Relaxed structures from a DFT study of these cases:
- an inhibitor layer of butanethiol (bound by BuSH + OH* → C4H9S* + H2O) on amorphous HfO2 with 6.7 OH per nm²
- a full inhibitor layer of butanethiol (bound by BuSH + OH* → C4H9S* + H2O) on amorphous HfO2 with 6.7 OH per nm²

They can include metastable forms and reference structures, such as a clean host or a free molecule. Learned potentials proposed many of the starting structures, and made any amorphous part.

A slab (C12H38Hf28O60S3), relaxed in r2SCAN+rVV10 with the first 49 atoms held:
141
Lattice="11.0452 0 0 -0.3012 10.8186 0 0 0 32.5" pbc="T T F"
H 3.936 6.808 6
O 4.147 7.473 6.655
H 0.503 1.544 7.021
H 2.618 3.776 7.005
O 1.034 0.885 7.479
O 1.971 3.436 7.627
H 6.892 8.544 7.691
O 1.544 9.102 7.869
O 9.528 8.735 8.066
Hf 3.057 7.979 8.209
H 4.377 10.627 8.22
O 2.018 6.307 8.3
O 4.565 9.685 8.312
O 6.901 8.257 8.61
Hf -0.088 9.996 8.559
O 10.165 4.413 8.75
Hf 2.333 1.742 8.914
O 4.261 1.958 8.916
Hf 1.026 4.792 8.981
H 6.879 6.044 8.958
O 9.872 0.572 9.287
O 6.962 5.309 9.578
O 7.571 2.533 9.751
Hf 8.725 8.243 9.782
O 1.72 0.124 9.932
Hf 5.617 9.168 10.042
O 1.548 3.061 10.13
Hf 8.717 4.309 10.109
O 3.958 7.954 10.117
Hf 5.618 2.347 10.356
O 9.403 6.454 10.389
O 10.53 9.066 10.431
O 5.564 0.263 10.567
Hf 8.797 1.012 10.78
O 7.66 9.826 10.836
O 0.983 5.385 10.872
O 5.046 4.194 10.951
O 6.887 7.56 10.973
O 9.74 2.813 11.216
Hf 6.206 5.764 11.69
O 1.466 8.172 11.661
Hf 0.733 10.249 11.7
Hf -0.152 6.857 11.828
Hf 0.517 3.438 11.92
O 7.726 4.499 11.956
O 4.279 2.079 12.061
O 6.846 1.814 12.203
Hf 3.387 7.977 12.179
O 5.192 9.052 12.168
O 9.968 0.191 12.261
O 1.006 1.501 12.36
O 4.179 6.151 12.359
O 10.277 5.03 12.607
O 2.802 10.187 12.59
Hf 5.129 0.315 12.683
Hf 7.376 8.715 12.736
Hf 4.023 3.961 12.802
O 9.396 8.12 12.796
O 2.038 4.136 13.186
O 6.823 6.868 13.399
O 6.661 10.448 13.539
Hf 7.384 3.182 13.591
O 5.775 4.387 13.613
O 0.426 9.9 13.711
O 0.394 6.845 13.904
Hf 10.778 1.074 13.995
O 8.84 1.796 14.287
O -0.028 3.143 14.26
O 3.04 8.068 14.264
O 3.784 2.764 14.529
O 4.422 0.149 14.648
Hf 10.275 5.126 14.59
Hf 10.131 8.611 14.739
Hf 2.224 10.084 14.745
O 8.273 4.74 14.824
O 7.894 8.706 14.915
O 6.462 1.921 15.033
O 1.572 1.167 15.066
Hf 1.93 3.323 15.143
Hf 7.877 0.254 15.156
H 4.889 7.509 15.182
Hf 7.498 6.662 15.273
O 3.288 5.206 15.426
Hf 1.889 6.82 15.406
O 9.575 10.535 15.351
O 9.516 6.834 15.601
O 5.478 7.075 15.826
O 0.913 8.595 15.816
O 0.812 5.027 15.851
Hf 4.63 1.711 15.993
H 6.323 3.591 16.571
O 5.381 3.593 16.777
Hf 4.512 5.523 16.937
O 2.879 2.715 16.951
H 8.12 3.887 17.179
O 3.011 7.084 17.156
S 3.07 10.446 17.236
S 6.755 0.477 17.425
H 1.189 0.583 17.445
H 3.078 7.971 17.546
H 5.583 9.066 17.632
H 10.413 3.1 17.733
H 3.017 3.319 17.703
S 7.048 5.972 17.759
H 9.908 5.507 17.944
C 8.033 4.463 18.106
H 0.767 8.925 18.088
C 1.856 0.096 18.159
C 6.258 9.667 18.245
H 7.237 9.181 18.251
H 9.952 10.537 18.523
C 9.424 4.792 18.619
C 10.285 3.538 18.733
O 3.761 4.882 18.664
H 7.474 3.861 18.825
H 1.132 4.599 18.763
C 0.872 9.728 18.82
H 2.155 0.845 18.895
H 9.635 8.136 19.143
H 9.761 2.781 19.327
C 0.601 3.841 19.341
H 4.255 4.412 19.338
C 10.532 10.101 19.345
H 1.228 2.948 19.376
H 9.348 5.286 19.593
H 1.494 9.343 19.638
H 4.798 10.411 19.621
H 4.697 7.918 19.653
C 5.715 9.813 19.654
C 9.789 8.897 19.913
H 10.921 0.065 20.107
H 6.325 7.847 20.29
C 5.416 8.457 20.284
H 8.808 9.177 20.305
H 6.434 10.366 20.27
H 0.496 4.217 20.361
H 10.353 8.433 20.726
C 4.858 8.584 21.694
H 3.935 9.169 21.697
H 4.634 7.607 22.125
H 5.569 9.086 22.354
